Relaxed structures from a DFT study of Sb on Al's site at the intrinsic stacking fault on (111) in Al (Fm-3m)

They can include metastable forms, forms that only their symmetry keeps from distorting, and reference structures, such as a clean host or a free molecule. Many lattices were held, and may come from another functional. Learned potentials proposed many of the starting structures, and made any amorphous part.

A periodic cell with the fault and a point defect at one site (131 Al and 1 Sb atoms), relaxed in r2SCAN:
132
Lattice="8.4618 -4.8854 0 0 9.7708 0 0 0 25.3872" pbc="T T T"
Al 5.64 -3.257 2.269
Al 1.41 -0.814 2.268
Al 4.231 -0.814 2.269
Al 7.051 -0.813 2.269
Al 0 1.629 2.268
Al 2.821 1.629 2.268
Al 5.642 1.629 2.269
Al 1.41 4.072 2.269
Al 4.232 4.072 2.269
Al 7.051 4.071 2.269
Al 0 6.513 2.269
Al 2.821 6.513 2.269
Al 7.05 -4.07 4.564
Al 5.636 -1.625 4.563
Al 8.459 -1.628 4.564
Al 1.41 0.814 4.562
Al 4.233 0.816 4.564
Al 7.051 0.814 4.57
Al 2.823 3.258 4.564
Al 5.647 3.26 4.563
Al 1.41 5.693 4.563
Al 4.231 5.7 4.57
Al 0 8.14 4.564
Al 2.82 8.14 4.564
Al 7.034 -2.433 6.855
Al -0.001 0 6.855
Al 2.821 0 6.855
Al 5.635 0.005 6.876
Al 8.461 -0.007 6.876
Al 1.41 2.443 6.855
Al 7.058 2.445 6.876
Al 4.248 2.453 6.855
Al 2.822 4.878 6.876
Al 5.647 4.89 6.876
Al 1.41 7.308 6.855
Al 4.224 7.331 6.876
Al 8.412 -3.228 9.103
Al 2.87 1.657 9.103
Al 1.41 8.9 9.103
Al 5.623 -3.243 9.173
Al 4.216 -0.806 9.184
Al 7.03 -0.806 9.173
Al 5.659 1.643 9.173
Al 1.41 4.054 9.184
Al 4.252 4.08 9.173
Al 7.066 4.08 9.184
Al 0.003 6.491 9.173
Al 2.817 6.491 9.173
Al 5.633 -1.624 11.507
Al 8.41 -1.564 11.506
Sb 1.41 0.814 11.485
Al 4.313 0.826 11.506
Al 7.051 0.814 11.505
Al 8.431 3.18 11.506
Al 2.872 3.322 11.506
Al 5.65 3.262 11.507
Al 1.41 5.69 11.507
Al 4.231 5.7 11.505
Al 6.97 5.712 11.506
Al 2.851 8.065 11.506
Al 4.216 -0.805 13.84
Al 1.41 4.054 13.84
Al 7.067 4.08 13.84
Al 5.625 -3.245 13.854
Al 8.422 -3.234 13.913
Al 7.033 -0.806 13.854
Al 5.657 1.64 13.854
Al 2.86 1.651 13.913
Al 4.249 4.079 13.854
Al 0.002 6.494 13.854
Al 2.818 6.494 13.854
Al 1.41 8.911 13.913
Al 5.638 -1.627 16.165
Al 8.459 -1.619 16.178
Al 1.41 0.814 16.17
Al 4.241 0.812 16.178
Al 7.051 0.814 16.167
Al 8.455 3.25 16.178
Al 2.823 3.267 16.178
Al 5.644 3.259 16.165
Al 1.41 5.696 16.165
Al 4.231 5.7 16.167
Al 7.042 5.697 16.178
Al 2.828 8.135 16.178
Al 4.233 -2.444 18.466
Al 7.05 -2.442 18.464
Al 0.001 0 18.467
Al 2.82 0 18.467
Al 5.643 -0.001 18.466
Al 1.41 2.442 18.467
Al 4.232 2.443 18.464
Al 7.05 2.442 18.466
Al 0 4.888 18.466
Al 2.821 4.888 18.466
Al 5.639 4.884 18.466
Al 1.41 7.327 18.464
Al 1.41 -0.814 20.767
Al 4.232 -0.815 20.766
Al 7.052 -0.813 20.767
Al 0 1.628 20.767
Al 2.82 1.628 20.767
Al 5.642 1.628 20.767
Al 8.461 1.628 20.767
Al 1.41 4.072 20.766
Al 4.231 4.072 20.767
Al 7.05 4.071 20.766
Al 2.822 6.513 20.767
Al 5.64 6.513 20.767
Al 7.051 -4.071 23.063
Al 2.821 -1.628 23.063
Al 5.641 -1.628 23.063
Al 1.41 0.814 23.06
Al 4.231 0.814 23.063
Al 7.051 0.814 23.063
Al 0 3.257 23.063
Al 2.82 3.257 23.063
Al 5.641 3.257 23.063
Al 1.41 5.699 23.063
Al 4.231 5.7 23.063
Al 0 8.142 23.063
Al 4.231 -2.443 25.359
Al 7.051 -2.442 25.359
Al 0 0 25.358
Al 2.821 0 25.358
Al 5.642 0 25.359
Al 1.41 2.443 25.358
Al 4.232 2.443 25.359
Al 7.051 2.442 25.359
Al 0 4.886 25.359
Al 2.821 4.886 25.359
Al 5.64 4.885 25.359
Al 1.41 7.327 25.359

A periodic cell with the fault and a point defect at one site (131 Al and 1 Sb atoms), relaxed in r2SCAN:
132
Lattice="8.4618 -4.8854 0 0 9.7708 0 0 0 25.3872" pbc="T T T"
Al 5.641 -3.257 2.268
Al 8.46 -3.256 2.262
Al 4.231 -0.816 2.262
Al 7.046 -0.811 2.261
Al 2.821 1.628 2.261
Al 5.643 1.629 2.262
Al 1.409 4.072 2.262
Al 4.233 4.072 2.262
Al 7.057 4.074 2.261
Al 0 6.514 2.268
Al 2.821 6.507 2.261
Al 1.41 8.955 2.262
Al 8.446 -1.619 4.55
Al 1.41 0.814 4.548
Al 4.231 0.814 4.548
Al 2.821 3.257 4.548
Al 5.657 3.266 4.55
Al 2.821 8.124 4.55
Al 7.057 -4.067 4.571
Al 5.635 -1.625 4.571
Al 7.046 0.818 4.571
Al 1.41 5.692 4.571
Al 4.231 5.692 4.571
Al 0.006 8.145 4.571
Al 2.821 -0.055 6.802
Al 1.363 2.47 6.802
Al 4.278 2.47 6.802
Al 7.036 -2.43 6.877
Al 0.014 0.008 6.888
Al 5.627 0.008 6.888
Al 8.443 0.007 6.877
Al 7.067 2.455 6.877
Al 2.821 4.869 6.888
Al 5.66 4.893 6.877
Al 1.413 7.309 6.877
Al 4.228 7.309 6.877
Al 5.641 -3.257 9.191
Al 8.379 -3.255 9.193
Al 4.271 -0.887 9.193
Al 7.05 -0.813 9.194
Sb 2.821 1.628 9.173
Al 5.724 1.63 9.193
Al 1.367 4.143 9.193
Al 4.274 4.143 9.193
Al 7.053 4.072 9.194
Al 0 6.514 9.191
Al 2.821 6.512 9.194
Al 1.37 8.884 9.193
Al 2.821 -1.612 11.512
Al 5.657 -1.636 11.524
Al 7.066 0.804 11.524
Al 0.014 3.249 11.512
Al 5.627 3.249 11.512
Al 8.446 3.25 11.524
Al 1.412 5.717 11.524
Al 4.229 5.717 11.524
Al 7.037 5.69 11.524
Al 1.372 0.792 11.592
Al 4.269 0.792 11.592
Al 2.821 3.301 11.592
Al 5.641 -3.257 13.849
Al 7.056 -0.817 13.848
Al 7.047 4.068 13.848
Al 0 6.514 13.849
Al 2.821 6.519 13.848
Al 8.452 -3.253 13.862
Al 4.232 -0.825 13.862
Al 2.821 1.628 13.857
Al 5.651 1.632 13.862
Al 1.402 4.078 13.862
Al 4.239 4.078 13.862
Al 1.409 8.946 13.862
Al 5.643 -1.63 16.161
Al 8.46 -1.628 16.165
Al 1.411 0.814 16.166
Al 4.231 0.814 16.166
Al 7.053 0.813 16.161
Al 2.821 3.257 16.166
Al 5.643 3.258 16.165
Al 8.46 3.256 16.161
Al 1.41 5.702 16.161
Al 4.231 5.702 16.161
Al 7.049 5.698 16.161
Al 2.821 8.141 16.165
Al 4.232 -2.444 18.457
Al 7.05 -2.443 18.457
Al -0.001 0 18.456
Al 2.821 0 18.458
Al 5.642 0 18.456
Al 1.41 2.443 18.458
Al 4.231 2.443 18.458
Al 7.053 2.442 18.457
Al 0 4.887 18.457
Al 2.821 4.886 18.456
Al 5.641 4.887 18.457
Al 1.409 7.327 18.457
Al 5.641 -3.257 20.759
Al 1.41 -0.814 20.758
Al 4.231 -0.814 20.758
Al 7.051 -0.814 20.759
Al 0 1.628 20.758
Al 2.821 1.628 20.756
Al 5.641 1.628 20.758
Al 1.411 4.072 20.758
Al 4.231 4.072 20.758
Al 7.051 4.071 20.759
Al 0 6.514 20.759
Al 2.821 6.514 20.759
Al 7.05 -4.071 23.054
Al 5.642 -1.629 23.054
Al 8.461 -1.628 23.053
Al 1.41 0.814 23.053
Al 4.231 0.814 23.053
Al 7.053 0.814 23.054
Al 2.821 3.258 23.053
Al 5.642 3.257 23.053
Al 1.41 5.701 23.054
Al 4.231 5.701 23.054
Al -0.001 8.142 23.054
Al 2.821 8.141 23.053
Al 4.231 -2.443 25.352
Al 7.051 -2.443 25.352
Al -0.001 0 25.351
Al 2.821 0 25.351
Al 5.642 0 25.351
Al 1.41 2.443 25.351
Al 4.231 2.443 25.351
Al 7.052 2.443 25.352
Al 0 4.886 25.352
Al 2.821 4.886 25.351
Al 5.642 4.886 25.352
Al 1.41 7.327 25.352

A periodic cell with the fault and a point defect at one site (131 Al and 1 Sb atoms), relaxed in r2SCAN:
132
Lattice="8.4618 -4.8854 0 0 9.7708 0 0 0 25.3872" pbc="T T T"
Al 5.627 -3.249 2.249
Al 1.41 -0.814 2.245
Al 0 1.628 2.245
Al 2.835 1.637 2.249
Al 7.052 4.071 2.245
Al 0 6.497 2.249
Al 4.225 -0.811 2.268
Al 7.051 -0.821 2.268
Al 5.647 1.632 2.268
Al 1.41 4.064 2.268
Al 4.237 4.075 2.268
Al 2.815 6.517 2.268
Al 7.007 -4.046 4.499
Al 1.455 0.84 4.499
Al 0 8.091 4.499
Al 2.806 -1.62 4.581
Al 5.623 -1.621 4.569
Al 4.246 0.826 4.569
Al 7.054 0.795 4.569
Al 0 3.24 4.581
Al 2.838 3.264 4.569
Al 5.656 3.265 4.581
Al 1.408 5.681 4.569
Al 4.216 5.711 4.569
Al 4.23 -2.442 6.892
Al 7.01 -2.372 6.893
Sb 0 0 6.903
Al 2.902 0 6.893
Al 5.641 0 6.891
Al 4.232 2.443 6.892
Al 7.011 2.372 6.893
Al 1.451 2.514 6.893
Al 0 4.885 6.892
Al 2.821 4.885 6.891
Al 5.559 4.886 6.893
Al 1.451 7.257 6.893
Al 5.655 -3.265 9.196
Al 4.248 -0.826 9.207
Al 7.053 -0.793 9.207
Al 2.806 1.62 9.196
Al 5.622 1.62 9.207
Al 1.408 4.092 9.207
Al 4.214 4.059 9.207
Al 0 6.53 9.196
Al 2.84 6.505 9.207
Al 1.459 -0.842 9.284
Al 0 1.684 9.284
Al 7.003 4.043 9.284
Al 7.05 -4.07 11.544
Al 2.837 -1.638 11.538
Al 5.646 -1.631 11.517
Al 1.412 0.815 11.544
Al 4.226 0.812 11.517
Al 7.052 0.82 11.517
Al 5.625 3.248 11.538
Al 0 3.276 11.538
Al 2.816 3.254 11.517
Al 1.41 5.705 11.517
Al 4.236 5.697 11.517
Al 0 8.141 11.544
Al 5.638 -3.255 13.846
Al 4.234 -0.813 13.845
Al 7.049 -0.812 13.845
Al 2.823 1.63 13.846
Al 5.64 1.625 13.845
Al 1.413 4.074 13.845
Al 4.228 4.072 13.845
Al 0 6.511 13.846
Al 2.821 6.51 13.845
Al 1.412 -0.815 13.855
Al 0 1.63 13.855
Al 7.05 4.07 13.855
Al 7.051 -4.071 16.157
Al 2.822 -1.629 16.154
Al 5.641 -1.627 16.155
Al 1.411 0.815 16.157
Al 4.232 0.814 16.155
Al 7.05 0.814 16.155
Al 0 3.259 16.154
Al 2.821 3.258 16.155
Al 5.64 3.256 16.154
Al 1.411 5.699 16.155
Al 4.23 5.699 16.155
Al 0 8.141 16.157
Al 7.052 -2.443 18.449
Al 0 0 18.448
Al 2.821 0 18.449
Al 1.41 2.443 18.449
Al 7.051 2.443 18.449
Al 5.641 4.885 18.449
Al 1.411 7.328 18.449
Al 4.231 -2.443 18.45
Al 5.641 0 18.45
Al 4.231 2.443 18.45
Al 0 4.885 18.45
Al 2.821 4.885 18.45
Al 5.64 -3.256 20.75
Al 1.411 -0.814 20.75
Al 0 1.629 20.75
Al 2.822 1.629 20.75
Al 7.051 4.071 20.75
Al 0 6.513 20.75
Al 4.232 -0.814 20.75
Al 7.051 -0.813 20.75
Al 5.641 1.628 20.75
Al 1.411 4.072 20.75
Al 4.23 4.071 20.75
Al 2.821 6.513 20.75
Al 7.051 -4.071 23.047
Al 2.821 -1.629 23.047
Al 5.641 -1.627 23.047
Al 1.411 0.814 23.047
Al 4.232 0.814 23.047
Al 7.051 0.813 23.047
Al 0 3.258 23.047
Al 2.821 3.258 23.047
Al 5.64 3.257 23.047
Al 1.411 5.699 23.047
Al 4.23 5.699 23.047
Al 0 8.142 23.047
Al 4.225 -2.44 25.344
Al 7.05 -2.442 25.345
Al 0 0 25.343
Al 2.822 0.001 25.345
Al 1.412 2.444 25.345
Al 4.236 2.446 25.344
Al 7.051 2.441 25.345
Al 0 4.879 25.344
Al 5.639 4.886 25.345
Al 1.41 7.326 25.345
Al 5.641 0 25.352
Al 2.821 4.885 25.352

A periodic cell with the fault and a point defect at one site (131 Al and 1 Sb atoms), relaxed in r2SCAN:
132
Lattice="8.4618 -4.8854 0 0 9.7708 0 0 0 25.3872" pbc="T T T"
Al 5.641 -3.257 2.28
Al 8.379 -3.257 2.28
Al 4.272 -0.885 2.28
Al 7.052 -0.814 2.28
Sb 2.821 1.628 2.282
Al 5.723 1.628 2.28
Al 1.369 4.143 2.28
Al 4.272 4.143 2.28
Al 7.051 4.071 2.28
Al 0 6.514 2.28
Al 2.821 6.514 2.28
Al 1.369 8.885 2.28
Al 2.821 -1.612 4.588
Al 5.659 -1.636 4.599
Al 7.067 0.803 4.599
Al 0.014 3.249 4.588
Al 5.627 3.249 4.588
Al 8.444 3.25 4.599
Al 1.413 5.719 4.599
Al 4.228 5.719 4.599
Al 7.036 5.688 4.599
Al 1.365 0.788 4.671
Al 4.276 0.788 4.671
Al 2.821 3.309 4.671
Al 4.231 -2.437 6.905
Al 7.057 -2.446 6.905
Al 2.821 0 6.928
Al 5.656 -0.008 6.924
Al 1.41 2.443 6.928
Al 4.231 2.443 6.928
Al 7.046 2.44 6.905
Al 0.005 4.883 6.905
Al 2.821 4.902 6.924
Al 5.636 4.883 6.905
Al 8.447 4.877 6.924
Al 1.41 7.334 6.905
Al 5.641 -3.257 9.205
Al 8.46 -3.258 9.211
Al 4.233 -0.816 9.211
Al 7.057 -0.817 9.212
Al 2.821 1.628 9.213
Al 5.643 1.628 9.211
Al 1.41 4.073 9.211
Al 4.231 4.073 9.211
Al 7.046 4.068 9.212
Al 0 6.514 9.205
Al 2.821 6.52 9.212
Al 1.409 8.955 9.211
Al 2.821 -1.629 11.517
Al 5.642 -1.63 11.517
Al 1.41 0.814 11.517
Al 4.231 0.814 11.517
Al 7.053 0.814 11.517
Al -0.001 3.257 11.517
Al 2.821 3.257 11.517
Al 5.642 3.257 11.517
Al 8.461 3.256 11.517
Al 1.41 5.701 11.517
Al 4.231 5.701 11.517
Al 7.05 5.699 11.517
Al 5.641 -3.257 13.836
Al 1.41 -0.814 13.836
Al 4.231 -0.814 13.836
Al 7.052 -0.814 13.836
Al 0 1.628 13.836
Al 2.821 1.628 13.833
Al 5.641 1.628 13.836
Al 1.411 4.071 13.836
Al 4.231 4.071 13.836
Al 7.051 4.071 13.836
Al 0 6.514 13.836
Al 2.821 6.514 13.836
Al 7.05 -4.071 16.142
Al 2.821 -1.629 16.141
Al 5.642 -1.63 16.142
Al 1.41 0.814 16.14
Al 4.231 0.814 16.14
Al 7.053 0.814 16.142
Al 0 3.257 16.141
Al 2.821 3.257 16.14
Al 5.642 3.257 16.141
Al 1.41 5.701 16.142
Al 4.232 5.701 16.142
Al -0.001 8.141 16.142
Al 4.232 -2.443 18.436
Al 7.05 -2.443 18.436
Al -0.001 0 18.435
Al 2.821 0 18.434
Al 5.642 0 18.435
Al 1.41 2.443 18.434
Al 4.231 2.443 18.434
Al 7.053 2.442 18.436
Al 0 4.886 18.436
Al 2.821 4.886 18.435
Al 5.641 4.886 18.436
Al 1.41 7.327 18.436
Al 5.641 -3.257 20.743
Al 8.46 -3.256 20.736
Al 4.231 -0.816 20.736
Al 7.047 -0.811 20.734
Al 2.821 1.628 20.735
Al 5.643 1.629 20.736
Al 1.409 4.072 20.736
Al 4.232 4.072 20.736
Al 7.056 4.074 20.734
Al 0 6.514 20.743
Al 2.821 6.508 20.734
Al 1.41 8.955 20.736
Al 7.057 -4.068 23.044
Al 5.635 -1.625 23.044
Al 8.447 -1.62 23.026
Al 1.411 0.814 23.022
Al 4.231 0.814 23.022
Al 7.046 0.817 23.044
Al 2.821 3.257 23.022
Al 5.656 3.265 23.026
Al 1.41 5.693 23.044
Al 4.231 5.693 23.044
Al 0.006 8.146 23.044
Al 2.821 8.125 23.026
Al 7.036 -2.431 25.347
Al 2.821 -0.051 25.276
Al 8.444 0.008 25.347
Al 1.366 2.468 25.276
Al 4.275 2.468 25.276
Al 7.067 2.454 25.347
Al 5.659 4.893 25.347
Al 1.413 7.309 25.347
Al 4.229 7.309 25.347
Al 0.014 0.008 25.358
Al 5.627 0.008 25.358
Al 2.821 4.869 25.358

A periodic cell with the fault and a point defect at one site (131 Al and 1 Sb atoms), relaxed in r2SCAN:
132
Lattice="8.4618 -4.8854 0 0 9.7708 0 0 0 25.3872" pbc="T T T"
Al 5.656 -3.265 2.285
Al 4.246 -0.825 2.297
Al 7.054 -0.796 2.297
Al 2.806 1.62 2.285
Al 5.624 1.621 2.297
Al 1.408 4.09 2.297
Al 4.216 4.06 2.297
Al 0 6.53 2.285
Al 2.838 6.506 2.297
Al 1.455 -0.84 2.366
Al 0 1.68 2.366
Al 7.007 4.046 2.366
Al 7.052 -4.071 4.619
Al 2.835 -1.637 4.616
Al 5.647 -1.632 4.597
Al 1.41 0.814 4.619
Al 4.225 0.811 4.597
Al 7.051 0.821 4.597
Al 5.627 3.249 4.616
Al 0 3.274 4.616
Al 2.815 3.254 4.597
Al 1.41 5.706 4.597
Al 4.237 5.696 4.597
Al 0 8.143 4.619
Al 4.236 -2.446 6.912
Al 7.051 -2.441 6.91
Al 0 0 6.912
Al 2.822 -0.001 6.91
Al 5.641 0 6.904
Al 1.41 2.444 6.91
Al 4.226 2.44 6.912
Al 7.05 2.442 6.91
Al 0 4.892 6.912
Al 2.821 4.885 6.904
Al 5.64 4.885 6.91
Al 1.412 7.327 6.91
Al 5.641 -3.257 9.204
Al 1.411 -0.814 9.205
Al 4.232 -0.814 9.203
Al 7.051 -0.813 9.203
Al 0 1.629 9.205
Al 2.821 1.629 9.204
Al 5.641 1.628 9.203
Al 1.411 4.072 9.203
Al 4.23 4.071 9.203
Al 7.051 4.071 9.205
Al 0 6.514 9.204
Al 2.821 6.513 9.203
Al 7.051 -4.071 11.512
Al 2.821 -1.629 11.511
Al 5.64 -1.628 11.51
Al 1.411 0.814 11.512
Al 4.232 0.815 11.51
Al 7.051 0.813 11.51
Al 0 3.257 11.511
Al 2.821 3.257 11.51
Al 5.641 3.257 11.511
Al 1.41 5.699 11.51
Al 4.23 5.7 11.51
Al 0 8.142 11.512
Al 5.641 -3.257 13.827
Al 1.411 -0.814 13.826
Al 4.232 -0.815 13.828
Al 7.051 -0.813 13.828
Al 0 1.629 13.826
Al 2.821 1.629 13.827
Al 5.64 1.628 13.828
Al 1.41 4.072 13.828
Al 4.23 4.071 13.828
Al 7.051 4.071 13.826
Al 0 6.514 13.827
Al 2.821 6.513 13.828
Al 7.051 -4.071 16.133
Al 2.821 -1.629 16.134
Al 5.641 -1.628 16.135
Al 1.411 0.814 16.133
Al 4.232 0.814 16.135
Al 7.051 0.813 16.135
Al 0 3.257 16.134
Al 2.821 3.258 16.135
Al 5.641 3.257 16.134
Al 1.411 5.699 16.135
Al 4.23 5.7 16.135
Al 0 8.142 16.133
Al 4.226 -2.44 18.426
Al 7.05 -2.442 18.427
Al 0 0 18.426
Al 2.822 0.001 18.427
Al 5.641 0 18.434
Al 1.412 2.444 18.427
Al 4.236 2.446 18.426
Al 7.051 2.441 18.427
Al 0 4.879 18.426
Al 2.821 4.885 18.434
Al 5.64 4.886 18.427
Al 1.41 7.326 18.427
Al 5.627 -3.249 20.722
Al 1.41 -0.814 20.719
Al 4.225 -0.811 20.74
Al 7.051 -0.821 20.74
Al 0 1.628 20.719
Al 2.835 1.637 20.722
Al 5.647 1.632 20.74
Al 1.41 4.064 20.74
Al 4.237 4.075 20.74
Al 7.052 4.071 20.719
Al 0 6.497 20.722
Al 2.815 6.517 20.74
Al 7.007 -4.046 22.971
Al 5.624 -1.621 23.041
Al 1.455 0.84 22.971
Al 4.246 0.825 23.041
Al 7.054 0.796 23.041
Al 2.838 3.264 23.041
Al 1.408 5.681 23.041
Al 4.216 5.711 23.041
Al 0 8.091 22.971
Al 2.806 -1.62 23.053
Al 0 3.24 23.053
Al 5.656 3.265 23.053
Al 4.231 -2.443 25.363
Al 7.011 -2.372 25.363
Sb 0 0 25.363
Al 2.902 0 25.363
Al 5.641 0 25.363
Al 4.231 2.443 25.363
Al 7.011 2.372 25.363
Al 1.451 2.514 25.363
Al 0 4.885 25.363
Al 2.821 4.885 25.363
Al 5.559 4.885 25.363
Al 1.451 7.257 25.363
